Relaxed structures: F-43m GaP(111)B on R-3m Bi2Te2Se(0001)

4 cells of GaP(111)B on 3 of Bi2Te2Se(0001), with [1-10] along [10-10]; the film is strained by −2.9% and −2.9% in the plane and +1.5% along its normal. The learned potential PET-MAD placed the film on the substrate, for up to three pairs of terminations. DFT then relaxed up to 6 Å on each side of the interface, with the rest of the substrate held and the rest of the film rigid, and the same atoms of each slab alone.

The interface (18 Bi, 32 Ga, 32 P, 9 Se and 18 Te atoms), relaxed in r2SCAN+rVV10:
109
Lattice="0 7.4588 0 -6.4595 -3.7294 0 0 0 67.2" pbc="T T F"
Te -6.451 -3.725 6.585
Te -4.298 0.005 6.585
Te -2.145 3.734 6.585
Bi -4.3 -2.481 8.34
Bi -6.453 1.248 8.34
Bi -2.147 1.248 8.34
Se -6.455 -1.24 10.191
Se -2.148 -1.24 10.191
Se -4.302 2.49 10.191
Bi -4.306 0 12.027
Bi 0 0 12.027
Bi -2.153 3.729 12.027
Te -4.306 -2.486 13.786
Te -2.153 1.243 13.786
Te 0 4.973 13.786
Te -2.153 -1.243 16.89
Te -4.306 2.486 16.89
Te 0 2.486 16.89
Bi -4.306 0 18.649
Bi 0 0 18.649
Bi -2.153 3.729 18.649
Se -4.306 -2.486 20.495
Se -2.153 1.243 20.495
Se 0 4.973 20.495
Bi -2.153 -1.243 22.342
Bi -4.306 2.486 22.342
Bi 0 2.486 22.342
Te -4.306 0 24.101
Te 0 0 24.101
Te -2.153 3.729 24.101
Te -4.306 -2.486 27.205
Te -2.153 1.243 27.205
Te 0 4.972 27.205
Bi -2.153 -1.243 28.964
Bi -4.306 2.486 28.964
Bi 0 2.486 28.964
Se -4.322 0.004 30.827
Se 0 0.013 30.822
Se -2.141 3.716 30.822
Bi -2.288 1.135 32.655
Bi -4.152 4.915 32.654
Bi -0.029 5.135 32.656
Te -6.458 -1.243 34.205
Te -4.311 2.49 34.471
Te -2.159 -1.243 34.561
Ga -6.364 -1.211 36.85
P -2.041 6.252 38.01
P -5.341 -2.959 38.116
P -5.34 0.541 38.112
P -1.92 2.523 38.125
Ga -4.204 2.52 38.596
Ga -4.09 -1.21 39.068
Ga -1.023 0.565 39.074
Ga -1.022 4.477 39.074
P -4.199 2.523 41.121
P -4.186 -1.206 41.388
P -0.973 0.65 41.392
P -0.972 4.398 41.392
Ga -3.145 0.697 42.15
Ga -3.144 4.347 42.149
Ga -6.35 -1.207 42.165
Ga -6.305 2.523 42.151
P -6.35 -1.204 44.507
P -3.12 0.661 44.507
P -6.35 2.525 44.507
P -3.12 4.39 44.507
Ga -5.273 0.661 45.342
Ga -2.043 2.525 45.342
Ga -5.273 4.39 45.342
Ga -2.043 6.255 45.342
P -5.274 0.66 47.691
P -2.044 2.525 47.691
P -5.274 4.39 47.691
P -2.044 6.255 47.691
Ga -4.197 -1.204 48.525
Ga -0.967 0.661 48.525
Ga -4.197 2.525 48.525
Ga -0.967 4.39 48.525
P -4.197 -1.204 50.874
P -0.967 0.661 50.874
P -4.197 2.525 50.874
P -0.967 4.39 50.874
Ga -6.35 -1.204 51.709
Ga -3.12 0.661 51.709
Ga -6.35 2.525 51.709
Ga -3.12 4.39 51.709
P -6.35 -1.204 54.058
P -3.12 0.661 54.058
P -6.35 2.525 54.058
P -3.12 4.39 54.058
Ga -5.273 0.661 54.893
Ga -2.043 2.525 54.893
Ga -5.273 4.39 54.893
Ga -2.043 6.255 54.893
P -2.05 2.534 57.224
P -5.262 4.39 57.224
P -2.05 6.245 57.225
P -5.274 0.659 57.254
Ga -0.966 0.66 58.004
Ga -4.191 -1.216 58.107
Ga -4.191 2.534 58.103
Ga -0.98 4.389 58.106
P -0.97 0.657 60.406
P -4.05 -1.467 60.491
P -4.05 2.781 60.486
P -1.267 4.387 60.49
Ga -6.273 -1.07 60.606
Ga -3.28 0.658 60.604
Ga -6.271 2.385 60.606

The strained slab of F-43m GaP(111)B alone (32 Ga and 32 P atoms), relaxed in r2SCAN+rVV10:
64
Lattice="0 7.4588 0 -6.4595 -3.7294 0 0 0 38.4" pbc="T T F"
Ga -6.349 2.521 7.387
P -2.042 2.523 8.341
P -5.327 0.753 8.593
P -5.328 4.29 8.591
P -1.932 6.252 8.592
Ga -4.196 -1.208 9.064
Ga -1.044 0.792 9.478
Ga -4.04 2.523 9.478
Ga -1.044 4.253 9.479
P -4.198 -1.207 11.564
P -0.972 0.665 11.799
P -4.19 2.523 11.799
P -0.972 4.38 11.8
Ga -6.313 -1.207 12.568
Ga -3.14 0.626 12.568
Ga -6.351 2.523 12.578
Ga -3.14 4.42 12.568
P -6.353 -1.206 14.921
P -3.124 0.658 14.921
P -6.353 2.523 14.921
P -3.124 4.388 14.921
Ga -5.277 0.659 15.756
Ga -2.047 2.523 15.756
Ga -5.277 4.388 15.756
Ga -2.047 6.253 15.756
P -5.277 0.658 18.105
P -2.047 2.523 18.105
P -5.277 4.388 18.105
P -2.047 6.252 18.105
Ga -4.2 -1.206 18.939
Ga -0.97 0.658 18.939
Ga -4.2 2.523 18.939
Ga -0.97 4.388 18.939
P -4.2 -1.206 21.288
P -0.971 0.658 21.288
P -4.2 2.523 21.288
P -0.971 4.388 21.288
Ga -6.353 -1.206 22.123
Ga -3.123 0.658 22.123
Ga -6.353 2.523 22.123
Ga -3.123 4.388 22.123
P -6.353 -1.206 24.472
P -3.124 0.658 24.472
P -6.353 2.523 24.472
P -3.124 4.388 24.472
Ga -5.277 0.659 25.306
Ga -2.047 2.523 25.306
Ga -5.277 4.388 25.306
Ga -2.047 6.253 25.306
P -2.054 2.532 27.638
P -5.266 4.387 27.637
P -2.053 6.243 27.639
P -5.278 0.657 27.668
Ga -0.97 0.658 28.418
Ga -4.195 -1.218 28.521
Ga -4.195 2.532 28.517
Ga -0.983 4.387 28.52
P -0.973 0.654 30.82
P -4.054 -1.47 30.905
P -4.053 2.779 30.899
P -1.27 4.385 30.904
Ga -6.277 -1.072 31.02
Ga -3.284 0.655 31.018
Ga -6.275 2.382 31.02

The interface (18 Bi, 32 Ga, 32 P, 9 Se and 18 Te atoms), relaxed in r2SCAN+rVV10:
109
Lattice="0 7.4588 0 -6.4595 -3.7294 0 0 0 69.12" pbc="T T F"
Te -6.451 -3.725 6.657
Te -4.298 0.005 6.657
Te -2.145 3.734 6.657
Bi -4.3 -2.481 8.412
Bi -6.453 1.248 8.412
Bi -2.147 1.248 8.412
Se -6.455 -1.24 10.262
Se -2.148 -1.24 10.262
Se -4.302 2.49 10.262
Bi -4.306 0 12.099
Bi 0 0 12.099
Bi -2.153 3.729 12.099
Te -4.306 -2.486 13.858
Te -2.153 1.243 13.858
Te 0 4.973 13.858
Te -2.153 -1.243 16.962
Te -4.306 2.486 16.962
Te 0 2.486 16.962
Bi -4.306 0 18.721
Bi 0 0 18.721
Bi -2.153 3.729 18.721
Se -4.306 -2.486 20.567
Se -2.153 1.243 20.567
Se 0 4.973 20.567
Bi -2.153 -1.243 22.414
Bi -4.306 2.486 22.414
Bi 0 2.486 22.414
Te -4.306 0 24.173
Te 0 0 24.173
Te -2.153 3.729 24.173
Te -4.306 -2.486 27.277
Te -2.153 1.243 27.277
Te 0 4.972 27.277
Bi -2.153 -1.243 29.036
Bi -4.306 2.486 29.036
Bi 0 2.486 29.036
Se -4.301 -0.003 30.88
Se -0.003 0 30.88
Se -2.152 3.736 30.88
Bi -2.165 1.241 32.74
Bi -6.456 1.258 32.74
Bi -4.296 4.965 32.741
Te -6.459 -1.241 34.462
Te -2.151 -1.241 34.479
Te -4.306 2.487 34.531
P -4.368 -1.212 37.408
P -1.005 0.71 37.408
P -1.022 4.295 37.408
Ga -2.99 0.28 38.44
Ga -3.003 4.743 38.441
Ga -0.403 6.23 38.441
Ga -6.438 -1.222 38.474
P -3.22 0.675 40.74
P -6.404 2.508 40.741
P -3.225 4.349 40.742
P -6.436 -1.219 40.795
Ga -5.367 -3.075 41.595
Ga -2.129 -1.218 41.569
Ga -5.363 0.635 41.595
Ga -2.119 2.513 41.595
P -5.359 -3.083 43.936
P -2.13 -1.219 43.936
P -5.359 0.646 43.936
P -2.13 2.511 43.936
Ga -4.282 -1.218 44.77
Ga -1.053 0.646 44.77
Ga -4.282 2.511 44.77
Ga -1.053 4.376 44.77
P -4.283 -1.219 47.119
P -1.053 0.646 47.119
P -4.283 2.511 47.119
P -1.053 4.375 47.119
Ga -6.436 -1.218 47.954
Ga -3.206 0.646 47.954
Ga -6.436 2.511 47.954
Ga -3.206 4.376 47.954
P -6.436 -1.219 50.303
P -3.206 0.646 50.303
P -6.436 2.511 50.303
P -3.206 4.375 50.303
Ga -5.359 -3.083 51.138
Ga -2.129 -1.218 51.138
Ga -5.359 0.646 51.138
Ga -2.129 2.511 51.138
P -5.359 -3.083 53.487
P -2.13 -1.219 53.487
P -5.359 0.646 53.487
P -2.13 2.511 53.487
Ga -4.282 -1.218 54.321
Ga -1.053 0.646 54.321
Ga -4.282 2.511 54.321
Ga -1.053 4.376 54.321
P -1.053 0.644 56.622
P -4.248 -1.281 56.681
P -4.245 2.574 56.68
P -1.129 4.373 56.68
Ga -6.429 -1.207 57.38
Ga -3.22 0.646 57.379
Ga -6.428 2.494 57.377
Ga -3.207 4.377 57.814
P -3.161 0.642 59.704
P -0.009 2.473 59.705
P -0.008 6.276 59.703
Ga -5.359 0.645 60.055
P -3.214 4.371 60.386
Ga -5.602 -3.084 60.871
Ga -2.018 -1.02 60.88
Ga -2.018 2.304 60.884
P -1.056 0.643 62.436

The strained slab of F-43m GaP(111)B alone (32 Ga and 32 P atoms), relaxed in r2SCAN+rVV10:
64
Lattice="0 7.4588 0 -6.4595 -3.7294 0 0 0 38.4" pbc="T T F"
P -4.362 -1.212 6.703
P -1.009 0.724 6.703
P -1.01 4.31 6.703
Ga -2.989 0.282 7.74
Ga -2.99 4.752 7.74
Ga -0.403 6.246 7.739
Ga -6.433 -1.212 7.773
P -3.223 0.685 10.045
P -6.397 2.518 10.045
P -3.223 4.351 10.046
P -6.434 -1.211 10.097
Ga -5.366 -3.063 10.9
Ga -2.128 -1.211 10.866
Ga -5.365 0.64 10.9
Ga -2.114 2.518 10.9
P -5.36 -3.076 13.24
P -2.13 -1.211 13.24
P -5.36 0.653 13.24
P -2.13 2.518 13.24
Ga -4.283 -1.211 14.075
Ga -1.053 0.654 14.075
Ga -4.283 2.518 14.075
Ga -1.053 4.383 14.075
P -4.284 -1.211 16.424
P -1.054 0.653 16.424
P -4.284 2.518 16.424
P -1.054 4.383 16.424
Ga -6.436 -1.211 17.258
Ga -3.207 0.654 17.258
Ga -6.436 2.518 17.258
Ga -3.207 4.383 17.258
P -6.437 -1.211 19.607
P -3.207 0.653 19.607
P -6.437 2.518 19.607
P -3.207 4.383 19.607
Ga -5.36 -3.076 20.442
Ga -2.13 -1.211 20.442
Ga -5.36 0.654 20.442
Ga -2.13 2.518 20.442
P -5.36 -3.076 22.791
P -2.13 -1.211 22.791
P -5.36 0.653 22.791
P -2.13 2.518 22.791
Ga -4.283 -1.211 23.625
Ga -1.053 0.654 23.625
Ga -4.283 2.518 23.625
Ga -1.053 4.383 23.625
P -1.053 0.651 25.926
P -4.249 -1.273 25.985
P -4.246 2.581 25.984
P -1.13 4.38 25.984
Ga -6.429 -1.199 26.684
Ga -3.221 0.654 26.683
Ga -6.428 2.501 26.681
Ga -3.208 4.385 27.119
P -3.162 0.649 29.009
P -0.009 2.48 29.009
P -0.009 6.283 29.007
Ga -5.36 0.653 29.359
P -3.215 4.379 29.69
Ga -5.603 -3.076 30.175
Ga -2.019 -1.013 30.185
Ga -2.018 2.311 30.189
P -1.056 0.65 31.74
